Relaxed point defects in KSrPSe4 (P21/m)

Each is one defect in a periodic cell, named by the atoms that it adds and removes. Nearby atoms may have rearranged, and its site needn't be the most stable one. Unless it was free, the lattice is the bulk crystal's, which may come from another functional.

One interstitial H atom (HK8P8Se32Sr8, charge +1), loosely relaxed in r2SCAN+rVV10:
57
Lattice="-4.2078 6.9515 -8.5059 -4.2078 -6.9515 -8.5059 -13.8089 0 -0.0234" pbc="T T T"
Se -16.022 -0.001 -14.887
Se -9.131 0.005 -14.919
P -14.699 -1.715 -14.509
P -7.788 -1.659 -14.465
Se -19.211 1.518 -13.327
Sr -17.964 -1.898 -13.228
Sr -11.238 -1.737 -13.165
Se -12.11 1.747 -13.211
H -20.068 0.108 -12.886
Sr -15.159 1.764 -12.393
Sr -8.495 1.86 -12.384
Se -14.285 -1.742 -12.33
Se -7.21 -1.421 -12.298
P -18.636 1.689 -11.129
P -11.706 1.733 -11.029
Se -17.447 3.495 -10.915
Se -10.283 -3.499 -10.695
Se -17.309 0.008 -10.72
Se -17.288 -3.471 -10.637
Se -10.405 0.004 -10.64
Se -10.474 3.502 -10.584
Se -6.616 1.671 -9.869
Se -13.414 -5.112 -9.817
Se -13.504 1.682 -9.778
Se -6.516 -5.28 -9.744
K -5.97 -1.771 -9.132
K -12.795 -1.746 -9.146
K -5.916 5.164 -9.11
K -12.915 5.254 -9.143
K -16.254 -5.161 -7.978
K -16.33 1.794 -7.974
K -9.435 -5.203 -7.912
K -9.276 1.704 -7.905
Se -15.707 -1.629 -7.341
Se -8.7 5.321 -7.261
Se -8.801 -1.847 -7.243
Se -15.611 5.287 -7.246
Se -4.914 -3.463 -6.456
Se -11.701 3.459 -6.474
Se -11.946 -3.447 -6.36
Se -11.737 0.049 -6.409
Se -5.006 0.011 -6.391
Se -4.767 3.476 -6.153
P -10.58 -1.766 -5.961
P -3.672 -1.703 -6.033
Sr -13.948 -1.458 -4.789
Se -7.906 1.779 -4.758
Sr -7.07 -1.781 -4.68
Se -14.856 1.791 -4.707
Se -3.163 -1.762 -3.867
Sr -10.928 1.784 -3.877
Se -10.1 -1.779 -3.799
Sr -4.074 1.487 -3.783
P -7.43 1.765 -2.596
P -14.341 1.73 -2.541
Se -13.022 0.005 -2.184
Se -6.266 -0.045 -2.148

One interstitial H atom (HK8P8Se32Sr8, charge -1), loosely relaxed in r2SCAN+rVV10:
57
Lattice="-4.2078 6.9515 -8.5059 -4.2078 -6.9515 -8.5059 -13.8089 0 -0.0234" pbc="T T T"
Se -15.929 -0.009 -14.953
Se -9.148 0.023 -14.723
P -14.701 -1.767 -14.505
P -7.824 -1.695 -14.36
Se -18.815 1.754 -13.92
Sr -18.1 -1.593 -13.27
Se -12.279 1.769 -13.27
Sr -11.242 -1.773 -13.154
Sr -15.359 1.719 -12.353
Se -14.274 -1.761 -12.328
Se -7.234 -1.576 -12.223
Sr -7.917 1.736 -12.209
P -11.683 1.737 -11.145
P -18.835 1.736 -10.94
Se -17.294 -3.471 -10.805
Se -17.409 0.002 -10.681
Se -10.391 0.009 -10.743
Se -17.386 3.454 -10.66
Se -10.376 3.453 -10.718
Se -10.389 -3.483 -10.603
Se -13.474 -5.207 -9.787
Se -6.47 -5.225 -9.783
Se -13.459 1.73 -9.842
Se -6.538 1.726 -9.262
K -12.863 -1.72 -9.144
K -12.882 5.17 -9.141
K -5.831 -1.771 -9.042
K -5.817 5.207 -9.029
K -16.569 -5.265 -8.087
K -16.456 1.721 -7.986
K -9.458 1.736 -7.967
K -9.247 -5.246 -7.906
Se -15.727 -1.671 -7.289
Se -8.695 -1.573 -7.257
Se -8.696 5.118 -7.256
Se -15.74 5.2 -7.28
H -14.186 -5.168 -6.858
Se -11.654 -3.483 -6.452
Se -11.863 -0.014 -6.397
Se -11.815 3.474 -6.396
Se -4.877 -3.518 -6.22
Se -4.931 -0.035 -6.241
Se -4.88 3.491 -6.2
P -10.489 -1.685 -5.999
P -3.61 -1.756 -5.877
Sr -13.884 -1.974 -4.784
Se -14.971 1.832 -4.829
Sr -7.033 -1.772 -4.659
Se -7.912 1.757 -4.71
Sr -10.967 1.728 -3.896
Se -10.061 -1.662 -3.822
Sr -4.098 1.686 -3.766
Se -3.023 -1.798 -3.735
P -14.375 1.747 -2.715
P -7.469 1.737 -2.541
Se -13.125 -0.027 -2.372
Se -6.226 -0.029 -2.114

One interstitial H atom (HK8P8Se32Sr8, atomic moments summing to 0.6 μB), loosely relaxed in r2SCAN+rVV10:
57
Lattice="-4.2078 6.9515 -8.5059 -4.2078 -6.9515 -8.5059 -13.8089 0 -0.0234" pbc="T T T"
Se -16.03 -0.043 -14.966
Se -9.233 -0.044 -14.842
P -14.71 -1.732 -14.474
P -7.82 -1.684 -14.409
Se -18.915 1.754 -13.671
Se -12.231 1.956 -13.279
Sr -11.206 -1.918 -13.179
Sr -18.11 -1.71 -13.217
Sr -15.242 1.597 -12.359
Sr -8.13 1.705 -12.382
Se -14.231 -1.569 -12.315
Se -7.286 -1.471 -12.266
P -11.649 1.771 -11.157
Se -10.422 -0.015 -10.825
Se -17.245 -3.52 -10.702
P -18.538 1.778 -10.72
Se -10.286 3.441 -10.685
Se -10.299 -3.538 -10.594
Se -17.38 -0.064 -10.554
Se -17.16 3.471 -10.529
Se -6.54 -5.192 -9.811
Se -13.475 -5.127 -9.771
Se -13.407 1.753 -9.833
Se -6.572 1.861 -9.546
K -5.981 -1.866 -9.113
K -12.776 -1.779 -9.148
K -12.863 5.1 -9.123
K -5.897 5.216 -9.086
K -16.526 -5.395 -8.101
K -9.291 -5.354 -7.926
K -16.18 1.679 -7.863
K -9.505 1.687 -7.944
Se -15.665 -1.682 -7.322
Se -15.683 5.277 -7.267
Se -8.747 -1.538 -7.24
Se -8.722 5.167 -7.25
H -14.368 -4.939 -6.595
Se -11.593 -3.539 -6.358
Se -11.965 -0.065 -6.388
Se -4.975 -0.041 -6.424
Se -4.839 -3.523 -6.347
Se -11.749 3.441 -6.293
Se -4.765 3.43 -6.251
P -10.517 -1.671 -5.953
P -3.621 -1.729 -6.003
Sr -13.909 -2.056 -4.775
Se -14.993 2.054 -4.8
Sr -7.013 -1.83 -4.693
Se -7.945 1.867 -4.708
Sr -10.988 1.617 -3.857
Se -3.096 -1.662 -3.844
Se -10.037 -1.547 -3.794
Sr -4.135 1.543 -3.825
P -14.418 1.786 -2.698
P -7.483 1.76 -2.542
Se -13.264 -0.063 -2.42
Se -6.334 -0.077 -2.166
